Relaxed point defects in SrGa2S4 (Fddd)

Each is one defect in a periodic cell, named by the atoms that it adds and removes. Nearby atoms may have rearranged, and its site needn't be the most stable one. Unless it was free, the lattice is the bulk crystal's, which may come from another functional.

S in place of one Sr atom (Ga16S33Sr7, charge -1, atomic moments summing to 0.6 μB), loosely relaxed in r2SCAN:
56
Lattice="0 -10.3005 -6.1268 0 10.3005 -6.1268 10.5184 0 -6.1268" pbc="T T T"
S 10.517 1.51 -15.455
S 10.5 -1.926 -15.369
S 6.991 -0.011 -15.284
Ga 5.237 1.153 -14.29
Sr 7.86 -2.66 -13.786
Ga 10.416 0.627 -13.372
S 9.896 2.767 -12.57
S 1.721 0.043 -12.26
S 7.009 -5.171 -12.168
S 10.493 -3.261 -12.209
S 8.68 -0.252 -12.157
S 7.005 5.135 -12.182
S 5.317 -1.951 -12.128
S 5.265 1.582 -12.047
Ga 10.513 -1.216 -11.152
Ga 5.291 -4.034 -11.15
Ga 0.005 -0.275 -10.78
Sr 7.857 -7.755 -10.676
Ga 5.257 -0.259 -10.668
Sr 2.657 2.568 -10.687
Ga 5.275 5.407 -10.698
Sr 7.763 2.515 -10.476
S 5.228 3.58 -9.281
S 1.869 5.355 -9.337
S 1.774 -5.15 -9.162
S 3.542 -0.007 -9.16
S 10.484 1.944 -9.17
S 8.849 5.121 -9.196
S 5.308 7.114 -9.244
S 5.345 -7.084 -9.102
S 8.982 -5.177 -9.068
S 6.95 -0.042 -9.125
S 5.295 -3.564 -8.952
Ga 0.083 -6.319 -8.167
Ga 0.299 5.242 -7.696
Ga 5.324 -5.449 -7.608
Sr 2.619 -2.607 -7.62
Sr 7.881 -2.587 -7.598
Ga 5.238 0.284 -7.607
Sr 2.783 7.851 -7.637
Ga 5.233 4.003 -7.047
S 1.209 3.544 -6.417
S 5.244 -1.593 -6.268
S 0.056 6.914 -6.21
S 3.591 -5.175 -6.102
S 1.665 -0.091 -6.096
S 8.814 0.006 -6.145
S 5.265 1.939 -6.121
S 3.586 5.274 -6.139
S 0.016 -6.788 -5.934
Ga 0.031 -4.922 -4.61
Ga 5.245 -1.08 -4.072
Ga 0.075 6.259 -4.03
S 3.547 0.016 -3.05
S 0.023 -1.625 -2.828
Ga 0.005 0.295 -1.551

S in place of one Sr atom (Ga16S33Sr7, charge -3, atomic moments summing to 0.7 μB), loosely relaxed in r2SCAN:
56
Lattice="0 -10.3005 -6.1268 0 10.3005 -6.1268 10.5184 0 -6.1268" pbc="T T T"
Ga 10.486 -0.278 -16.843
S 7.076 -0.146 -15.574
S 10.515 1.638 -15.553
Ga 10.484 -6.334 -14.3
Ga 5.638 1.074 -14.079
Sr 7.879 -2.678 -13.888
S 8.925 -0.052 -12.891
S 7.364 1.189 -12.418
S 6.961 -5.142 -12.227
S 6.986 5.21 -12.242
S 10.444 -6.67 -12.063
S 10.433 -3.055 -12.096
S 5.342 -1.891 -12.142
S 1.719 -0.039 -12.139
S 4.655 1.682 -12.059
Ga 5.268 -3.979 -11.195
Ga 10.463 -0.88 -10.998
Sr 7.853 -7.728 -10.708
Ga 10.463 -4.792 -10.706
Ga 5.272 -0.051 -10.73
Ga 5.299 5.332 -10.716
Sr 2.493 2.684 -10.6
S 5.198 3.528 -9.33
S 5.235 7.062 -9.252
S 0.002 -1.975 -9.245
S 3.503 -0.006 -9.16
S 8.8 5.108 -9.203
S 1.694 5.278 -9.216
S 1.731 -5.171 -9.119
S 8.814 -5.15 -9.125
S 6.929 0.005 -9.145
S 5.377 -7.148 -9.049
S 5.215 -3.574 -8.991
Ga 5.22 0.244 -7.674
Ga 5.303 -5.42 -7.599
Sr 2.558 -2.56 -7.594
Sr 7.855 -2.538 -7.629
Ga 0.048 4.915 -7.638
Sr 2.729 7.779 -7.578
Ga 0.249 1.227 -7.232
Ga 5.227 4.047 -7.172
S 5.176 -1.614 -6.305
S 5.252 1.957 -6.179
S 0.231 3.22 -6.198
S 0.041 6.739 -6.24
S 3.553 -5.128 -6.106
S 1.839 0.043 -6.13
S 8.818 0.045 -6.14
S 3.544 5.179 -6.072
Sr 2.74 2.528 -4.47
Ga 5.23 -1.143 -4.112
Ga -0.001 6.203 -4.062
S 0.146 1.889 -2.962
S 3.711 0.019 -2.905
S 0.107 -1.708 -2.67
Ga 0.079 0.223 -1.471

S in place of one Ga atom (Ga15S33Sr8, charge +3), loosely relaxed in r2SCAN:
56
Lattice="0 -10.3005 -6.1268 0 10.3005 -6.1268 10.5184 0 -6.1268" pbc="T T T"
S 10.51 -1.786 -15.678
S 6.968 0.027 -15.312
Ga 10.512 -6.192 -14.243
Ga 5.264 1.124 -14.211
Sr 7.753 -2.556 -13.703
S 10.497 -3.172 -12.281
S 6.993 5.127 -12.271
S 6.957 -5.12 -12.24
S 8.784 -0.031 -12.211
S 10.494 -6.773 -12.09
S 5.211 -1.945 -12.132
S 1.614 -0.027 -12.113
S 5.287 1.574 -12.016
Ga 5.213 -4.045 -11.194
Ga 10.503 -4.882 -10.808
S 0.003 -0.206 -10.764
Sr 7.704 -7.604 -10.685
Sr 7.888 2.582 -10.732
Sr 2.781 2.683 -10.696
Ga 5.311 5.432 -10.732
Ga 5.28 -0.274 -10.636
S 0.001 1.431 -9.467
S 5.33 3.586 -9.354
S 8.799 -5.143 -9.269
S 1.711 5.164 -9.301
S 1.707 -5.085 -9.196
S 3.543 0.015 -9.16
S 8.812 5.233 -9.216
S 5.294 7.111 -9.24
S 5.184 -7.114 -9.078
S 7.002 0.011 -9.087
S 5.218 -3.579 -8.998
Ga 0.008 4.898 -7.808
Sr 7.8 -2.685 -7.728
Sr 2.734 7.582 -7.724
Ga 5.247 -5.421 -7.617
Sr 2.725 -2.577 -7.573
Ga 5.246 0.282 -7.627
Ga 5.251 4.052 -7.164
Ga 0.004 0.993 -7.094
S 0.021 3.149 -6.387
S 0.014 6.725 -6.397
S 5.279 -1.557 -6.247
S 5.247 1.976 -6.168
S 3.564 -5.118 -6.085
S 1.742 -0.035 -6.1
S 3.509 5.127 -6.127
S 8.941 -0.005 -5.985
Ga 0.003 -1.158 -5.074
Sr 2.667 2.568 -4.597
Ga 0.01 6.014 -4.314
Ga 5.227 -1.1 -4.044
S 0.013 2.01 -3.006
S 0.012 -1.622 -2.856
S 3.493 -0.002 -2.904
Ga 0.022 0.269 -1.656

S in place of one Ga atom (Ga15S33Sr8, charge +1), loosely relaxed in r2SCAN:
56
Lattice="0 -10.3005 -6.1268 0 10.3005 -6.1268 10.5184 0 -6.1268" pbc="T T T"
S 10.491 -1.927 -15.394
S 7.014 0.015 -15.329
Ga 5.29 1.107 -14.272
Sr 7.854 -2.55 -13.709
S 10.422 1.14 -13.516
S 10.46 3.019 -12.554
S 1.755 0.004 -12.268
S 7.018 5.135 -12.251
S 6.967 -5.151 -12.234
S 5.215 -1.97 -12.156
S 5.317 1.552 -12.07
S 8.459 -0.215 -11.896
Ga 5.244 -4.047 -11.19
Ga 10.289 -1.151 -11.181
Sr 7.81 -7.707 -10.762
Ga 0.054 -0.291 -10.791
Sr 2.795 2.612 -10.814
Ga 5.293 -0.29 -10.664
Sr 7.872 2.499 -10.655
Ga 5.318 5.433 -10.724
Ga 10.505 6.248 -10.189
S 0.251 1.696 -9.434
S 5.302 3.576 -9.356
S 8.805 -5.123 -9.256
S 1.721 -5.157 -9.158
S 3.524 0.004 -9.204
S 8.8 5.133 -9.165
S 1.747 5.16 -9.243
S 5.306 7.117 -9.238
S 5.267 -7.098 -9.093
S 6.928 0.015 -9.072
S 5.265 -3.561 -8.996
Ga -0.001 -6.289 -8.13
Ga 0.005 4.903 -7.813
Sr 2.631 -2.599 -7.725
Sr 2.693 7.71 -7.66
Ga 5.291 -5.402 -7.617
Sr 7.884 -2.562 -7.644
Ga 5.19 0.279 -7.637
Ga 5.246 4.045 -7.16
S 5.169 -1.579 -6.282
S 1.453 0.194 -6.334
S 0.024 6.605 -6.288
S 5.193 1.972 -6.162
S 3.589 -5.106 -6.102
S 0.073 -3.173 -6.093
S 8.847 0.036 -6.129
S 3.518 5.141 -6.124
S 0.016 -6.769 -5.922
Ga 0.031 -4.872 -4.631
Sr 2.693 2.623 -4.529
Ga 5.278 -1.108 -4.092
S 3.547 0.013 -3.068
S 0.045 1.959 -3.021
S 0.091 -1.597 -2.873
Ga 0.04 0.268 -1.537

S in place of one Ga atom (Ga15S33Sr8, charge +2, atomic moments summing to 0.7 μB), loosely relaxed in r2SCAN:
56
Lattice="0 -10.3005 -6.1268 0 10.3005 -6.1268 10.5184 0 -6.1268" pbc="T T T"
S 10.471 1.394 -15.511
S 10.291 -1.891 -15.398
S 6.969 0.024 -15.337
Ga 10.485 -6.242 -14.256
Ga 5.297 1.16 -14.24
Sr 7.74 -2.574 -13.687
Ga 10.499 1.019 -13.197
S 2.161 0.154 -12.744
S 10.514 3.166 -12.438
S 6.97 5.152 -12.268
S 6.936 -5.146 -12.235
S 10.467 -3.197 -12.241
S 5.223 -1.956 -12.154
S 8.761 -0.029 -12.191
S 10.475 -6.779 -12.079
S 5.348 1.592 -12.043
Ga 5.208 -4.047 -11.194
Ga 10.494 -1.162 -11.19
Ga 10.494 -4.905 -10.763
Sr 2.725 2.609 -10.801
Sr 7.749 -7.651 -10.718
Ga 5.275 -0.269 -10.675
Sr 7.889 2.596 -10.713
Ga 5.272 5.421 -10.742
S 0.113 -0.331 -10.575
Ga 10.497 6.155 -10.319
S 5.279 3.577 -9.366
S 1.702 5.13 -9.264
S 5.266 7.113 -9.256
S 8.795 -5.161 -9.217
S 1.686 -5.101 -9.167
S 3.511 -0.002 -9.218
S 8.78 5.211 -9.185
S 5.208 -7.083 -9.108
S 6.961 0.014 -9.112
S 10.455 1.984 -9.141
S 5.212 -3.552 -9.003
S 10.497 -1.626 -8.993
Sr 7.832 -2.641 -7.712
Ga 5.2 0.281 -7.665
Ga 0.01 4.906 -7.74
Sr 2.7 7.631 -7.718
Ga 5.24 -5.395 -7.631
Sr 2.646 -2.577 -7.606
Ga 5.221 4.045 -7.172
S 5.245 -1.566 -6.284
S 0.02 6.753 -6.333
S 5.212 1.964 -6.184
S 3.539 -5.121 -6.107
S 1.718 -0.033 -6.081
S 3.495 5.143 -6.131
S 9.167 -0.054 -5.908
Sr 2.607 2.612 -4.593
Ga 5.261 -1.118 -4.087
S 3.521 0.064 -2.975
Ga 0.223 0.263 -1.617

Sr in place of one S atom (Ga16S31Sr9, charge +2), relaxed in r2SCAN:
56
Lattice="0 -10.3005 -6.1268 0 10.3005 -6.1268 10.5184 0 -6.1268" pbc="T T T"
Ga 10.459 -0.166 -16.727
S 6.984 0.016 -15.405
S 10.451 -1.862 -15.269
Ga 5.313 1.101 -14.305
Ga 10.388 -6.26 -14.193
Ga 10.372 0.308 -14.117
Sr 7.881 -2.586 -13.843
Ga 10.436 5.09 -13.773
S 8.76 -0.012 -12.402
S 10.506 6.893 -12.358
S 6.965 -5.122 -12.27
S 6.958 5.161 -12.256
S 5.214 -1.939 -12.206
S 1.64 0.021 -12.161
S 10.489 -3.155 -12.145
S 5.339 1.593 -12.121
S 10.394 -6.736 -11.993
Sr 2.7 2.665 -11.341
Ga 5.232 -4.005 -11.218
Ga 10.442 -1.019 -11.239
Sr 7.721 -7.684 -10.762
Sr 7.926 2.525 -10.799
Ga 5.24 5.449 -10.759
Ga 10.419 -4.845 -10.69
Ga 5.258 -0.241 -10.74
Ga 10.516 5.387 -10.684
S 5.122 3.57 -9.399
S 3.496 0.104 -9.251
S 8.734 5.073 -9.264
S 5.239 7.12 -9.268
S 8.733 -5.127 -9.15
S 6.936 0.023 -9.193
S 1.65 5.09 -9.205
S 5.24 -7.082 -9.103
S 1.644 -5.204 -9.107
S 5.214 -3.512 -9.039
S 10.494 -1.539 -9.021
S 10.453 1.953 -9.038
Sr 2.395 2.538 -7.753
Ga 5.274 -5.343 -7.668
Sr 2.521 -2.542 -7.718
Ga 5.236 0.26 -7.693
Sr 2.63 7.738 -7.653
Sr 7.842 -2.523 -7.629
Ga 10.453 0.255 -7.573
Ga 5.281 4.133 -7.221
S 5.185 -1.57 -6.337
S 1.63 0.049 -6.284
S 5.034 2.009 -6.256
S 3.54 -5.02 -6.18
S 3.499 5.129 -6.129
S 8.763 0.087 -6.028
S 0.061 3.478 -6.032
Sr 2.591 2.545 -4.206
Ga 5.231 -1.111 -4.137
S 3.544 -0.013 -3.002

Sr in place of one S atom (Ga16S31Sr9, charge +4), loosely relaxed in r2SCAN:
56
Lattice="0 -10.3005 -6.1268 0 10.3005 -6.1268 10.5184 0 -6.1268" pbc="T T T"
Ga 9.547 -0.184 -16.314
S 10.48 1.65 -15.464
S 7.182 -0.015 -15.398
Ga 5.358 1.188 -14.294
Ga 10.425 -6.161 -14.216
Sr 7.918 -2.568 -13.707
S 7.025 5.146 -12.35
S 7.06 -5.137 -12.31
S 8.782 0.059 -12.251
S 5.171 -1.941 -12.205
S 10.515 -6.745 -12.069
S 10.461 -3.165 -12.114
S 5.3 1.616 -12.103
Ga 5.411 -4.079 -11.242
Ga 10.479 -1.047 -11.212
Sr 7.939 2.649 -10.802
Ga 5.38 5.383 -10.782
Sr 7.829 -7.56 -10.734
Ga 10.468 -4.905 -10.698
Sr 2.639 -2.618 -10.676
Ga 5.398 -0.214 -10.748
Sr 2.688 2.644 -10.645
Ga 10.313 6.214 -10.266
S 5.322 3.552 -9.403
S 5.489 7.113 -9.35
S 0.019 -1.95 -9.274
S 3.601 -0.044 -9.28
S 5.271 -7.07 -9.16
S 1.63 -5.017 -9.153
S 7.063 0.06 -9.161
S 1.707 5.108 -9.239
S 8.675 5.172 -9.17
S 8.811 -5.118 -9.138
S 5.159 -3.543 -9.061
Sr 2.831 7.596 -8.242
Ga 9.866 0.365 -8.015
Ga 5.257 -5.399 -7.66
Sr 7.863 -2.623 -7.693
Ga 5.295 0.299 -7.688
Ga 0.035 4.944 -7.665
Sr 2.6 -2.579 -7.159
Ga 5.314 4.047 -7.228
Ga -0.001 1.219 -7.107
S 5.309 -1.568 -6.361
S 0.133 6.84 -6.29
S 5.228 1.992 -6.223
S 0.072 3.3 -6.154
S 3.596 5.243 -6.197
S 3.596 -5.173 -6.087
S 1.706 0.072 -6.078
S 8.689 0.073 -6.147
Sr 2.684 2.637 -4.616
Ga 5.428 -1.107 -4.186
S 3.735 0.012 -3.107
S 0.049 2.081 -3.022
S 0.009 -1.521 -2.861

Sr in place of one S atom (Ga16S31Sr9, charge -2), loosely relaxed in r2SCAN:
56
Lattice="0 -10.3005 -6.1268 0 10.3005 -6.1268 10.5184 0 -6.1268" pbc="T T T"
Ga 10.116 -3.43 -15.97
S 7.033 -0.115 -15.285
Ga 10.422 -6.132 -14.36
Sr 9.91 -0.469 -14.312
Ga 5.266 1.029 -14.269
Ga 10.454 5.038 -13.688
Sr 7.643 -2.967 -13.556
S 1.974 0.245 -12.632
S 10.432 3.194 -12.438
S 10.486 6.864 -12.322
S 10.507 -6.668 -12.163
S 10.497 -3.188 -12.203
S 6.998 5.075 -12.247
S 6.83 -5.334 -12.099
S 5.107 -2.081 -12.125
S 5.317 1.486 -12.07
S 8.416 -0.365 -11.925
Ga 10.405 -1.064 -11.198
Ga 5.105 -4.164 -11.135
Ga 0.547 -0.573 -10.929
Sr 8.012 -7.817 -10.761
Sr 7.991 2.476 -10.782
Sr 2.652 2.577 -10.82
Ga 10.486 -4.894 -10.707
Ga 5.295 -0.358 -10.675
Ga 5.312 5.301 -10.704
S 0.171 1.771 -9.573
S 5.252 3.447 -9.354
S 8.776 -5.097 -9.179
S 1.533 -4.898 -9.207
S 3.535 -0.143 -9.196
S 1.662 5.213 -9.177
S 5.218 7.013 -9.245
S 5.247 -7.187 -9.107
S 6.925 -0.022 -9.108
S 8.533 4.985 -9.12
S 5.233 -3.637 -8.964
Ga 1.681 2.214 -7.708
Sr 2.559 7.735 -7.651
Ga 5.297 -5.494 -7.624
Sr 8.006 -2.52 -7.628
Ga 5.203 0.192 -7.639
Sr 2.681 -2.689 -7.52
Ga 5.142 3.88 -7.145
S 5.33 -1.697 -6.303
S 1.615 -0.1 -6.224
S 8.949 0.019 -6.162
S 3.44 5.06 -6.151
S 3.589 -5.211 -6.095
S 5.228 1.837 -6.115
Sr 2.505 2.578 -4.631
Ga 5.313 -1.223 -4.123
S 3.62 -0.071 -3.159
S 0.016 2.033 -3.055
S 0.052 -1.547 -2.896
Ga 0.045 0.352 -1.571

Sr in place of one S atom (Ga16S31Sr9, charge -4), loosely relaxed in r2SCAN:
56
Lattice="0 -10.3005 -6.1268 0 10.3005 -6.1268 10.5184 0 -6.1268" pbc="T T T"
Ga 10.389 -3.386 -15.902
Ga 10.476 -6.155 -14.392
Sr 9.672 -0.287 -14.345
Ga 6.166 1.112 -14.278
Ga 10.446 5.098 -13.67
Sr 7.567 -3.01 -13.63
S 1.893 0.26 -12.687
S 10.404 3.259 -12.415
S 10.444 -6.672 -12.178
S 10.42 -3.236 -12.218
S 6.92 5.087 -12.241
S 6.81 -5.348 -12.11
S 5.066 -2.091 -12.129
S 5.264 1.53 -12.045
S 8.31 -0.427 -11.905
Ga 10.322 -1.116 -11.242
Ga 5.082 -4.17 -11.122
Ga 0.201 -0.449 -11.058
Sr 2.629 2.528 -10.851
Sr 7.906 2.468 -10.82
Sr 7.915 -7.745 -10.664
Ga 10.442 -4.905 -10.692
Ga 5.258 -0.305 -10.718
Ga 5.219 5.214 -10.701
S 7.757 8.796 -10.053
S 0.113 1.897 -9.577
S 5.249 3.368 -9.327
S 1.751 -5.136 -9.15
S 3.451 -0.153 -9.237
S 8.682 5.105 -9.223
S 1.628 5.243 -9.175
S 5.006 6.836 -9.2
S 5.204 -7.071 -9.141
S 8.743 -5.017 -9.134
S 6.849 -0.075 -9.089
S 5.184 -3.552 -8.977
Ga 5.222 -5.434 -7.671
Ga 1.629 2.222 -7.665
Sr 2.595 7.856 -7.728
Sr 2.534 -2.706 -7.603
Ga 5.106 0.129 -7.645
Sr 7.931 -2.43 -7.325
Ga 5.114 3.854 -7.132
S 8.845 0.321 -6.427
S 5.089 -1.769 -6.339
S 1.499 -0.108 -6.266
S 0.044 6.93 -6.162
S 3.519 -5.235 -6.102
S 5.201 1.797 -6.122
S 3.422 5.04 -6.149
Sr 2.647 2.536 -4.526
Ga 5.534 -1.459 -4.121
S 0.014 2.061 -3.202
S 4.201 -0.066 -3.025
S 0.017 -1.55 -2.928
Ga 0.041 0.413 -1.719

Sr in place of one S atom (Ga16S31Sr9, charge +3, atomic moments summing to 0.5 μB), relaxed in r2SCAN:
56
Lattice="0 -10.3005 -6.1268 0 10.3005 -6.1268 10.5184 0 -6.1268" pbc="T T T"
Ga 10.441 -0.981 -17.31
S 7.02 0.023 -15.406
S 10.451 -1.557 -15.181
Ga 5.338 1.107 -14.32
Ga 10.39 -6.255 -14.149
Sr 7.845 -2.568 -13.81
Ga 10.361 0.375 -13.807
Ga 10.417 5.14 -13.786
S 1.658 -0.066 -12.313
S 6.958 5.189 -12.251
S 6.971 -5.106 -12.24
S 10.502 -3.178 -12.188
S 5.206 -1.937 -12.198
S 8.718 -0.044 -12.242
S 10.513 6.988 -12.218
S 5.342 1.594 -12.135
S 10.402 -6.769 -11.958
Sr 2.713 2.6 -11.354
Ga 5.22 -3.999 -11.205
Ga 10.455 -1.094 -11.196
Sr 7.707 -7.718 -10.801
Sr 7.872 2.578 -10.762
Ga 5.234 5.459 -10.758
Ga 10.427 -4.843 -10.701
Ga 5.231 -0.229 -10.746
Ga 10.509 5.393 -10.61
S 5.115 3.587 -9.387
S 3.46 0.141 -9.252
S 5.27 7.135 -9.278
S 8.732 -5.082 -9.153
S 6.907 0.044 -9.209
S 1.637 5.139 -9.176
S 8.734 5.111 -9.2
S 5.282 -7.07 -9.101
S 1.639 -5.171 -9.056
S 10.453 1.997 -9.095
S 5.17 -3.517 -9.029
S 10.502 -1.604 -9.017
Ga 5.267 -5.346 -7.65
Sr 2.553 -2.524 -7.683
Sr 7.757 -2.517 -7.718
Ga 5.219 0.277 -7.703
Ga 10.455 0.264 -7.71
Sr 2.446 2.595 -7.715
Sr 2.703 7.74 -7.719
Ga 5.304 4.151 -7.211
S 5.172 -1.553 -6.345
S 5.055 2.018 -6.251
S 3.529 -5.042 -6.163
S 8.743 -0.01 -6.185
S 1.654 0.07 -6.154
S 3.498 5.134 -6.132
S 0.039 3.576 -6.026
Sr 2.641 2.593 -4.174
Ga 5.26 -1.096 -4.148
S 3.572 0.006 -3.033

Sr in place of one S atom (Ga16S31Sr9, charge +1, atomic moments summing to 0.6 μB), relaxed in r2SCAN:
56
Lattice="0 -10.3005 -6.1268 0 10.3005 -6.1268 10.5184 0 -6.1268" pbc="T T T"
Ga 10.49 0.139 -16.739
S 7.004 0.015 -15.407
S 10.457 -1.619 -15.247
Ga 5.33 1.095 -14.306
Ga 10.394 -6.257 -14.219
Ga 10.346 0.494 -13.958
Sr 7.949 -2.542 -13.854
Ga 10.426 5.084 -13.769
S 10.503 6.897 -12.363
S 6.957 -5.139 -12.283
S 1.686 -0.002 -12.299
S 6.944 5.152 -12.263
S 10.498 -3.183 -12.155
S 5.222 -1.955 -12.216
S 8.715 -0.061 -12.24
S 5.341 1.592 -12.121
S 10.397 -6.739 -12.027
Sr 2.654 2.592 -11.331
Ga 5.229 -4.021 -11.225
Ga 10.464 -1.052 -11.212
Sr 7.773 -7.739 -10.796
Ga 5.266 -0.253 -10.753
Sr 7.926 2.519 -10.78
Ga 5.224 5.44 -10.765
Ga 10.426 -4.866 -10.694
S 5.115 3.562 -9.406
S 3.497 0.084 -9.263
S 8.74 5.103 -9.269
S 5.257 7.115 -9.275
S 8.733 -5.144 -9.16
S 6.93 0.012 -9.199
S 1.645 5.062 -9.195
S 5.257 -7.091 -9.116
S 1.647 -5.185 -9.121
S 10.445 1.953 -9.067
S 5.197 -3.523 -9.043
S 10.495 -1.596 -9.016
Sr 2.316 2.447 -7.751
Ga 5.256 -5.356 -7.672
Sr 2.465 -2.491 -7.717
Ga 5.237 0.246 -7.699
Sr 2.623 7.743 -7.655
Sr 7.851 -2.516 -7.629
Ga 10.447 0.227 -7.612
Ga 5.263 4.108 -7.223
S 5.189 -1.586 -6.345
S 5.02 1.989 -6.259
S 3.521 -5.051 -6.182
S 1.717 0.019 -6.077
S 8.727 0.069 -6.14
S 3.491 5.115 -6.135
S 0.045 3.48 -6.02
Ga 0.001 5.392 -4.568
Sr 2.585 2.513 -4.203
Ga 5.248 -1.114 -4.147
S 3.573 -0.027 -3

Sr in place of one S atom (Ga16S31Sr9, charge -1, atomic moments summing to 0.6 μB), loosely relaxed in r2SCAN:
56
Lattice="0 -10.3005 -6.1268 0 10.3005 -6.1268 10.5184 0 -6.1268" pbc="T T T"
Ga 10.391 -3.44 -16.117
S 7.055 -0.143 -15.267
Ga 10.464 -6.062 -14.361
Sr 9.938 -0.464 -14.193
Ga 5.292 1.02 -14.248
Ga 10.459 4.989 -13.728
Sr 7.593 -2.907 -13.481
S 1.867 0.123 -12.526
S 10.431 3.145 -12.487
S 10.5 6.844 -12.372
S 10.489 -6.652 -12.186
S 10.491 -3.159 -12.228
S 7.008 5.082 -12.247
S 6.835 -5.332 -12.115
S 5.069 -2.085 -12.104
S 5.303 1.478 -12.053
S 8.409 -0.345 -11.867
Ga 10.41 -1.058 -11.17
Ga 5.096 -4.178 -11.135
Ga 0.24 -0.479 -10.979
Sr 7.988 2.501 -10.789
Sr 2.659 2.552 -10.82
Sr 7.964 -7.799 -10.744
Ga 10.482 -4.881 -10.735
Ga 5.268 -0.363 -10.656
Ga 5.321 5.305 -10.7
S 0.144 1.669 -9.635
S 5.306 3.45 -9.351
S 8.778 -5.11 -9.202
S 1.648 -4.918 -9.21
S 3.497 -0.167 -9.181
S 1.656 5.185 -9.21
S 8.696 5.257 -9.214
S 5.218 7.005 -9.227
S 5.27 -7.202 -9.096
S 6.892 -0.018 -9.093
S 5.238 -3.65 -8.964
Sr 7.964 -2.549 -7.673
Ga 1.712 2.159 -7.72
Sr 2.572 7.702 -7.675
Ga 5.304 -5.503 -7.619
Ga 5.174 0.181 -7.622
Sr 2.717 -2.694 -7.467
Ga 5.145 3.876 -7.147
S 5.33 -1.696 -6.274
S 1.643 -0.084 -6.176
S 8.863 0.055 -6.241
S 3.436 5.044 -6.16
S 3.598 -5.233 -6.084
S 5.206 1.836 -6.11
Sr 2.527 2.569 -4.606
Ga 5.307 -1.229 -4.091
S 3.621 -0.066 -3.109
S 0.001 2.085 -3.048
S 0.053 -1.552 -2.886
Ga 0.029 0.364 -1.608

Sr in place of one Ga atom (Ga15S32Sr9, charge -1), loosely relaxed in r2SCAN:
56
Lattice="0 -10.3005 -6.1268 0 10.3005 -6.1268 10.5184 0 -6.1268" pbc="T T T"
Ga 10.506 -0.124 -17.001
S 10.503 1.867 -15.98
S 10.498 -1.807 -15.438
S 7.052 0.024 -15.3
Ga 10.508 -6.156 -14.376
Ga 5.337 1.126 -14.223
Sr 7.86 -2.574 -13.691
S 1.746 0.004 -12.343
S 6.993 5.147 -12.272
S 10.489 -6.696 -12.238
S 6.94 -5.136 -12.241
S 10.484 -3.269 -12.196
S 5.184 -1.948 -12.148
S 5.328 1.597 -12.028
S 8.578 -0.321 -11.844
Ga 5.207 -4.038 -11.198
Ga 10.504 -1.24 -11.097
Sr 7.838 -7.703 -10.821
Sr 7.994 2.54 -10.753
Sr 2.642 2.6 -10.834
Ga 10.498 -4.955 -10.729
Ga 5.253 -0.258 -10.656
Ga 5.309 5.422 -10.727
S 5.307 3.565 -9.37
S 8.784 5.25 -9.274
S 8.81 -5.177 -9.176
S 1.73 -5.056 -9.243
S 3.493 0.016 -9.156
S 1.704 5.142 -9.219
S 5.299 7.113 -9.241
S 5.244 -7.104 -9.105
S 6.908 0.032 -9.102
S 5.233 -3.555 -9
Sr 7.896 -2.573 -7.688
Sr 2.651 7.723 -7.695
Ga 5.275 -5.408 -7.64
Sr 2.616 -2.59 -7.553
Ga 5.2 0.262 -7.623
Ga 0.015 4.885 -7.636
Sr 0.017 0.685 -7.44
Ga 5.227 4.049 -7.179
S 5.305 -1.591 -6.264
S 0.021 6.817 -6.33
S 8.766 0.018 -6.24
S 5.178 1.975 -6.174
S 0.033 3.247 -6.158
S 3.579 -5.131 -6.102
S 3.506 5.149 -6.145
S 1.932 -0.355 -5.711
Sr 2.574 2.527 -4.608
Ga 0.005 6.35 -4.151
Ga 5.291 -1.09 -4.072
S 3.624 0.025 -2.965
S 0.018 1.99 -3.031
S 0.01 -1.664 -2.785
Ga 0.004 0.278 -1.573

Ga in place of one S atom (Ga17S31Sr8, charge +1), loosely relaxed in r2SCAN:
56
Lattice="0 -10.3005 -6.1268 0 10.3005 -6.1268 10.5184 0 -6.1268" pbc="T T T"
Ga 10.491 -0.331 -17.258
S 10.496 -1.864 -15.5
S 7.133 0.098 -15.351
Ga 10.334 0.803 -15.214
Ga 5.372 1.18 -14.286
Sr 7.908 -2.528 -13.745
Ga 10.483 1.127 -12.898
S 1.764 0.006 -12.45
S 6.943 -5.098 -12.27
S 6.996 5.169 -12.283
S 10.506 -3.283 -12.196
S 5.253 -1.911 -12.197
S 5.337 1.63 -12.088
S 10.501 -6.833 -12.043
S 8.753 -0.077 -11.957
Ga 5.227 -3.988 -11.213
Sr 7.752 -7.695 -10.929
Sr 2.735 2.615 -10.908
Ga 5.31 5.481 -10.756
Ga 10.508 -4.965 -10.69
Ga 5.22 -0.224 -10.719
Sr 7.883 2.616 -10.654
S 5.258 3.629 -9.392
S 5.37 7.173 -9.276
S 8.812 -5.283 -9.162
S 6.884 0.036 -9.175
S 3.447 0.076 -9.229
S 1.705 5.039 -9.186
S 5.284 -7.049 -9.136
S 1.718 -5.131 -9.114
S 8.802 5.171 -9.132
S 5.213 -3.51 -9.019
Ga -0.001 -6.284 -8.111
Ga 5.267 -5.361 -7.652
Sr 7.856 -2.599 -7.719
Ga 5.175 0.305 -7.693
Sr 2.722 7.703 -7.718
Sr 2.583 -2.525 -7.643
Ga 0.008 4.869 -7.638
Ga 5.207 4.109 -7.201
S 8.746 0.008 -6.385
S 5.245 -1.539 -6.321
S 0.022 6.742 -6.282
S 5.165 2.012 -6.234
S 3.569 -5.072 -6.117
S 3.504 5.194 -6.123
S 0.015 3.278 -6.04
S 1.745 -0.052 -5.913
Ga 0.013 -1.253 -5.021
Sr 2.675 2.612 -4.538
Ga 5.354 -1.053 -4.134
Ga 0.002 6.194 -4.104
S 0.027 1.98 -3.065
S 3.676 0.04 -3.035
S 0.044 -1.733 -2.852
Ga 0.017 0.231 -1.697
